Relaxed structures from a DFT study of these cases:
- a 2-atom Ir cluster on α-cristobalite SiO2(101) with 4.9 NH2 per nm²
- a single Ir adatom on α-cristobalite SiO2(101) with 4.9 NH2 per nm²
- a 3-atom Ir cluster on α-cristobalite SiO2(101) with 4.9 NH2 per nm²
- a 4-atom Ir cluster on α-cristobalite SiO2(101) with 4.9 NH2 per nm²
- a 5-atom Ir cluster on α-cristobalite SiO2(101) with 4.9 NH2 per nm²
- a 6-atom Ir cluster on α-cristobalite SiO2(101) with 4.9 NH2 per nm²

They can include metastable forms and reference structures, such as a clean host or a free molecule. Learned potentials proposed many of the starting structures, and made any amorphous part.

A slab (H24Ir6N8O56Si32), relaxed in PBEsol with the first 40 atoms held:
126
Lattice="12.8567 0 0 -2.0524 12.6918 0 0 0 27.6" pbc="T T F"
H 7.08 2.814 2
H 3.353 5.987 2
H -0.375 9.16 2
H 8.755 12.333 2
H 1.73 0.184 2.474
H 10.859 3.357 2.474
H 7.132 6.53 2.474
H 3.405 9.703 2.474
O 5.86 1.102 3.332
O 2.133 4.275 3.332
O 11.262 7.448 3.332
O 7.535 10.621 3.332
Si 6.589 2.542 3.355
Si 2.862 5.715 3.355
Si -0.866 8.888 3.355
Si 8.264 12.061 3.355
Si 2.254 0.294 3.843
O 9.267 0.518 3.774
Si 11.383 3.467 3.843
O 5.539 3.691 3.774
Si 7.656 6.64 3.843
O 1.812 6.864 3.774
Si 3.929 9.813 3.843
O 10.941 10.037 3.774
O 0 2.816 3.898
O 9.129 5.989 3.898
O 5.402 9.162 3.898
O 1.675 12.335 3.898
Si 5.232 0.017 4.345
O 2.383 1.84 4.29
Si 1.505 3.19 4.345
O 11.512 5.013 4.29
Si 10.634 6.363 4.345
O 7.785 8.186 4.29
Si 6.907 9.536 4.345
O 4.058 11.359 4.29
O 7.806 2.578 4.414
O 4.078 5.75 4.414
O 0.351 8.923 4.414
O 9.48 12.096 4.414
Si 5.379 4.898 4.836
Si 9.108 1.722 4.869
O 10.417 2.678 4.883
O 6.694 5.84 4.877
Si 1.654 8.057 4.852
O 2.954 9.021 4.876
Si 10.784 11.239 4.87
O -0.769 12.199 4.881
O 1.565 3.82 5.842
O 6.974 10.203 5.828
O 5.145 0.591 5.877
O 10.685 6.935 5.866
O 5.137 4.263 6.293
O 1.482 7.345 6.298
O 8.924 1.22 6.407
O 10.61 10.695 6.391
Si 0.96 3.588 7.315
Si 10.072 6.777 7.35
O 5.65 8.492 7.277
Si 6.365 9.935 7.308
Si 4.69 0.386 7.428
O 0.206 2.16 7.351
O 9.261 5.38 7.48
O 9.097 8.026 7.636
O -0.088 4.778 7.665
O 5.356 11.155 7.689
O 1.946 11.665 7.704
Si 5.761 4.562 7.758
Si 2.108 7.672 7.762
Si 9.497 1.371 7.923
O 3.63 1.55 7.904
O 7.198 3.8 7.851
Si -1.676 10.847 7.911
O 10.98 0.746 8.034
O 5.963 6.137 8.005
O 3.553 6.991 7.981
O 2.161 9.25 7.952
O -0.225 10.181 8.081
O 5.99 0.566 8.387
O 9.576 2.924 8.447
Si 8.628 4.24 8.43
Si 5.056 7.48 8.445
O -1.576 12.403 8.391
Si 12.508 1.104 8.456
O 2.115 3.651 8.459
O 11.244 6.764 8.489
O 7.527 9.94 8.46
Si 1.294 10.485 8.675
Si 3.468 2.853 8.85
O 4.761 3.784 8.756
Si -0.283 5.903 8.813
O 1.028 6.912 8.794
Si 8.868 9.105 8.841
Si 5.177 12.301 8.838
O 8.551 0.551 8.948
O 10.147 10.1 8.924
N 4.846 8.727 9.768
H 5.346 9.631 9.826
N -0.105 1.793 10.013
H -0.402 2.772 10.13
N 8.469 4.856 10.102
H 3.862 8.875 10.112
H 8.69 5.872 10.156
N 0.841 11.62 10.165
H 1.377 12.492 10.233
N 8.711 8.289 10.344
H -0.157 11.813 10.295
N -0.408 5.199 10.374
N 4.954 11.596 10.373
N 3.296 2.503 10.59
H 4.05 11.165 10.625
H 9.112 4.375 10.744
H 12.416 1.248 10.809
H 2.298 2.352 10.816
Ir 5.61 7.108 10.827
Ir 1.761 7.597 10.751
H 7.788 8.296 10.81
H 3.81 1.678 10.925
H 0.49 5.088 10.867
Ir 1.632 9.899 10.907
Ir 6.459 4.974 11.044
H 11.816 5.686 11.012
H 9.434 8.481 11.039
H 5.414 12.005 11.183
Ir 4.317 4.227 11.601
Ir 3.528 6.423 11.603

A slab (H24Ir6N8O56Si32), relaxed in rev-vdW-DF2 with the first 40 atoms held:
126
Lattice="12.8567 0 0 -2.0524 12.6918 0 0 0 27.6" pbc="T T F"
H 7.08 2.814 2
H 3.353 5.987 2
H -0.375 9.16 2
H 8.755 12.333 2
H 1.73 0.184 2.474
H 10.859 3.357 2.474
H 7.132 6.53 2.474
H 3.405 9.703 2.474
O 5.86 1.102 3.332
O 2.133 4.275 3.332
O 11.262 7.448 3.332
O 7.535 10.621 3.332
Si 6.589 2.542 3.355
Si 2.862 5.715 3.355
Si -0.866 8.888 3.355
Si 8.264 12.061 3.355
Si 2.254 0.294 3.843
O 9.267 0.518 3.774
Si 11.383 3.467 3.843
O 5.539 3.691 3.774
Si 7.656 6.64 3.843
O 1.812 6.864 3.774
Si 3.929 9.813 3.843
O 10.941 10.037 3.774
O 0 2.816 3.898
O 9.129 5.989 3.898
O 5.402 9.162 3.898
O 1.675 12.335 3.898
Si 5.232 0.017 4.345
O 2.383 1.84 4.29
Si 1.505 3.19 4.345
O 11.512 5.013 4.29
Si 10.634 6.363 4.345
O 7.785 8.186 4.29
Si 6.907 9.536 4.345
O 4.058 11.359 4.29
O 7.806 2.578 4.414
O 4.078 5.75 4.414
O 0.351 8.923 4.414
O 9.48 12.096 4.414
Si 9.104 1.716 4.87
O 10.416 2.674 4.893
Si 5.381 4.893 4.851
O 6.691 5.849 4.887
Si 1.652 8.058 4.857
O 2.956 9.023 4.889
Si 10.782 11.237 4.869
O -0.765 12.196 4.891
O 6.968 10.189 5.84
O 5.215 0.633 5.866
O 1.536 3.792 5.862
O 10.656 6.955 5.863
O 5.165 4.272 6.321
O 1.44 7.393 6.319
O 8.88 1.135 6.371
O 10.591 10.659 6.377
O 5.514 8.487 7.208
O 0.108 2.124 7.344
Si 0.892 3.547 7.329
Si 10.026 6.744 7.342
Si 6.309 9.902 7.294
Si 4.618 0.378 7.355
O 9.249 5.316 7.423
O 1.744 11.663 7.369
O -0.153 4.742 7.675
O 9.004 7.96 7.656
O 5.273 11.097 7.672
O 3.587 1.552 7.819
Si 5.753 4.505 7.821
Si 2.033 7.612 7.819
Si 9.45 1.271 7.891
O 7.196 3.762 7.927
Si -1.748 10.819 7.912
O 10.917 0.584 8.002
O 3.493 6.927 7.972
O 5.954 6.093 8.117
O 2.191 9.211 8.071
O -0.294 10.112 8.112
Si 5.009 7.406 8.327
Si 12.428 1.04 8.44
O 9.61 2.832 8.35
Si 8.683 4.167 8.425
Si 1.256 10.491 8.39
O -1.576 12.373 8.371
O 5.792 0.339 8.486
O 2.036 3.583 8.493
O 11.197 6.765 8.477
O 7.425 9.837 8.485
O 4.679 3.773 8.766
Si -0.342 5.881 8.826
O 0.967 6.873 8.809
O 8.423 0.528 8.907
Si 3.411 2.797 8.865
Si 8.805 9.044 8.872
O 10.058 10.085 8.899
Si 5.102 12.197 8.875
N 5.071 8.244 9.889
H 5.574 9.144 9.917
N -0.256 1.712 10.008
N 8.706 4.7 10.108
N 1.412 11.117 10.055
H 12.258 2.668 10.151
H 8.837 5.718 10.218
H 2.148 11.835 10.152
H 4.103 8.425 10.268
N -0.551 5.15 10.369
N 8.745 8.29 10.398
H 0.528 11.526 10.395
N 4.988 11.451 10.396
N 3.272 2.263 10.545
H 9.46 4.248 10.639
H 3.714 1.359 10.741
H 4.21 10.832 10.669
H 12.331 1.132 10.802
H 2.291 2.191 10.844
H 0.323 4.857 10.825
H 7.848 8.082 10.865
H 11.818 5.737 11.049
Ir 1.992 7.171 11.092
H 9.435 8.571 11.093
Ir 5.829 6.728 11.191
H 5.431 11.866 11.212
Ir 6.713 4.589 11.252
Ir 1.889 9.455 11.261
Ir 4.575 3.751 11.751
Ir 3.749 5.944 11.924

A slab (H24Ir6N8O56Si32, net moment 4 μB), relaxed in PBEsol with the first 40 atoms held:
126
Lattice="12.8567 0 0 -2.0524 12.6918 0 0 0 27.6" pbc="T T F"
H 7.08 2.814 2
H 3.353 5.987 2
H -0.375 9.16 2
H 8.755 12.333 2
H 1.73 0.184 2.474
H 10.859 3.357 2.474
H 7.132 6.53 2.474
H 3.405 9.703 2.474
O 5.86 1.102 3.332
O 2.133 4.275 3.332
O 11.262 7.448 3.332
O 7.535 10.621 3.332
Si 6.589 2.542 3.355
Si 2.862 5.715 3.355
Si -0.866 8.888 3.355
Si 8.264 12.061 3.355
Si 2.254 0.294 3.843
O 9.267 0.518 3.774
Si 11.383 3.467 3.843
O 5.539 3.691 3.774
Si 7.656 6.64 3.843
O 1.812 6.864 3.774
Si 3.929 9.813 3.843
O 10.941 10.037 3.774
O 0 2.816 3.898
O 9.129 5.989 3.898
O 5.402 9.162 3.898
O 1.675 12.335 3.898
Si 5.232 0.017 4.345
O 2.383 1.84 4.29
Si 1.505 3.19 4.345
O 11.512 5.013 4.29
Si 10.634 6.363 4.345
O 7.785 8.186 4.29
Si 6.907 9.536 4.345
O 4.058 11.359 4.29
O 7.806 2.578 4.414
O 4.078 5.75 4.414
O 0.351 8.923 4.414
O 9.48 12.096 4.414
Si 1.652 8.069 4.846
Si 9.109 1.716 4.865
O 10.412 2.68 4.881
Si 5.384 4.889 4.875
O 6.685 5.854 4.881
O 2.961 9.023 4.885
Si 10.785 11.236 4.855
O -0.769 12.198 4.88
O 5.292 0.629 5.841
O 10.591 7.019 5.833
O 6.92 10.199 5.825
O 1.481 3.802 5.858
O 1.432 7.481 6.338
O 10.627 10.604 6.337
O 8.94 1.129 6.368
O 5.247 4.321 6.395
Si 4.719 0.371 7.328
O 5.785 8.394 7.348
Si 6.422 9.88 7.328
Si 0.997 3.539 7.389
O 9.473 5.253 7.433
Si 10.159 6.716 7.363
O 1.937 11.614 7.379
O 0.21 2.132 7.466
O 3.664 1.54 7.672
O 3.642 6.963 7.726
Si 2.166 7.608 7.776
Si -1.606 10.796 7.828
O 5.308 10.959 7.808
Si 9.551 1.23 7.875
Si 5.841 4.422 7.914
O -0.035 4.685 7.902
O 9.082 7.801 7.931
O -0.143 10.099 7.939
O 11.029 0.577 7.973
O 7.339 3.818 8.031
O -1.418 12.351 8.198
O 11.474 6.851 8.29
O 2.304 9.155 8.261
O 7.674 10.008 8.341
O 5.942 0.437 8.396
O 9.674 2.764 8.387
O 2.271 3.605 8.388
O 5.938 5.961 8.435
Si 5.09 7.342 8.371
Si 1.364 10.47 8.378
Si 12.547 0.957 8.466
Si 8.868 4.172 8.489
Si 3.521 2.668 8.846
O 1.282 6.777 8.843
O 10.219 10.079 8.842
Si 5.147 12.203 8.845
O 8.55 0.413 8.865
O 4.873 3.578 8.912
Si -0.136 6 8.852
Si 8.933 9.12 8.863
N 5.08 8.018 9.945
H 4.537 8.88 10.049
N 1.55 11.028 10.048
N -0.079 1.331 10.114
N 9.138 4.78 10.062
H 1.237 12.012 10.155
N 3.233 1.903 10.343
H 9.108 5.782 10.271
H 2.568 11.027 10.277
N 4.721 11.562 10.388
H 2.239 1.72 10.544
H 12.181 2.035 10.55
H 7.828 7.863 10.506
N 8.466 8.669 10.508
N -0.433 5.7 10.554
H -0.03 0.486 10.732
H 11.467 5.361 10.745
H 4.833 7.388 10.71
H 5.394 10.922 10.814
H 8.861 4.241 10.88
H 0.24 5.106 11.049
H 7.938 9.435 10.952
H 4.466 12.256 11.094
H 3.711 2.239 11.177
Ir -0.289 7.745 11.31
Ir 0.442 9.989 11.529
Ir 10.221 8.451 11.657
Ir 10.991 10.7 11.892
Ir 11.58 7.832 13.547
Ir -0.532 10.031 13.743

A slab (H24Ir6N8O56Si32, net moment 4 μB), relaxed in rev-vdW-DF2 with the first 40 atoms held:
126
Lattice="12.8567 0 0 -2.0524 12.6918 0 0 0 27.6" pbc="T T F"
H 7.08 2.814 2
H 3.353 5.987 2
H -0.375 9.16 2
H 8.755 12.333 2
H 1.73 0.184 2.474
H 10.859 3.357 2.474
H 7.132 6.53 2.474
H 3.405 9.703 2.474
O 5.86 1.102 3.332
O 2.133 4.275 3.332
O 11.262 7.448 3.332
O 7.535 10.621 3.332
Si 6.589 2.542 3.355
Si 2.862 5.715 3.355
Si -0.866 8.888 3.355
Si 8.264 12.061 3.355
Si 2.254 0.294 3.843
O 9.267 0.518 3.774
Si 11.383 3.467 3.843
O 5.539 3.691 3.774
Si 7.656 6.64 3.843
O 1.812 6.864 3.774
Si 3.929 9.813 3.843
O 10.941 10.037 3.774
O 0 2.816 3.898
O 9.129 5.989 3.898
O 5.402 9.162 3.898
O 1.675 12.335 3.898
Si 5.232 0.017 4.345
O 2.383 1.84 4.29
Si 1.505 3.19 4.345
O 11.512 5.013 4.29
Si 10.634 6.363 4.345
O 7.785 8.186 4.29
Si 6.907 9.536 4.345
O 4.058 11.359 4.29
O 7.806 2.578 4.414
O 4.078 5.75 4.414
O 0.351 8.923 4.414
O 9.48 12.096 4.414
Si 9.106 1.714 4.869
O 10.414 2.678 4.892
Si 5.381 4.886 4.878
O 6.687 5.853 4.892
Si 1.651 8.066 4.853
O 2.963 9.022 4.894
Si 10.782 11.235 4.864
O -0.765 12.195 4.89
O 5.29 0.639 5.843
O 10.596 7.024 5.837
O 6.92 10.203 5.827
O 1.498 3.818 5.855
O 1.427 7.464 6.341
O 8.911 1.103 6.362
O 5.23 4.289 6.387
O 10.609 10.608 6.351
Si 4.729 0.337 7.331
O 5.799 8.362 7.331
Si 6.422 9.86 7.328
O 0.247 2.056 7.375
Si 0.996 3.494 7.371
O 9.479 5.209 7.395
Si 10.157 6.683 7.361
O 1.986 11.553 7.35
O 3.641 1.471 7.715
O 3.656 6.917 7.71
Si 2.17 7.551 7.782
Si -1.601 10.753 7.842
O 5.298 10.923 7.828
O 11.04 0.518 7.898
Si 9.561 1.185 7.857
Si 5.852 4.375 7.897
O -0.075 4.602 7.899
O 9.062 7.747 7.949
O -0.129 10.064 7.902
O 7.348 3.749 7.982
O 11.468 6.802 8.303
O 2.304 9.096 8.296
O 7.682 9.987 8.339
O -1.417 12.302 8.274
O 5.953 0.415 8.404
Si 12.545 0.93 8.416
O 9.708 2.722 8.367
O 2.255 3.558 8.397
O 5.969 5.919 8.415
Si 5.109 7.297 8.354
Si 1.379 10.429 8.361
Si 8.876 4.121 8.452
O 1.289 6.682 8.823
O 8.573 0.373 8.867
Si 3.517 2.636 8.863
O 4.88 3.537 8.901
Si -0.145 5.926 8.851
Si 8.928 9.081 8.869
O 10.25 9.993 8.855
Si 5.156 12.177 8.864
N 5.092 7.967 9.936
N -0.159 1.443 10.041
N 9.113 4.735 10.031
N 1.512 11.026 10.024
H 4.537 8.818 10.056
H 1.182 12.004 10.111
H 9.048 5.733 10.243
H 2.516 11.041 10.286
N 3.256 1.914 10.391
H 12.104 2.206 10.366
N 4.744 11.546 10.415
H 7.807 7.865 10.54
N 8.482 8.642 10.523
H 2.277 1.754 10.645
N -0.427 5.625 10.551
H 12.704 0.683 10.741
H 4.87 7.328 10.701
H 8.838 4.189 10.845
H 11.485 5.277 10.764
H 5.409 10.898 10.842
H 0.264 5.047 11.042
H 7.995 9.43 10.973
H 4.482 12.235 11.121
H 3.785 2.242 11.196
Ir -0.279 7.708 11.338
Ir 0.435 9.972 11.569
Ir 10.218 8.386 11.776
Ir 10.965 10.66 12.042
Ir -1.208 7.734 13.619
Ir -0.476 9.961 13.834
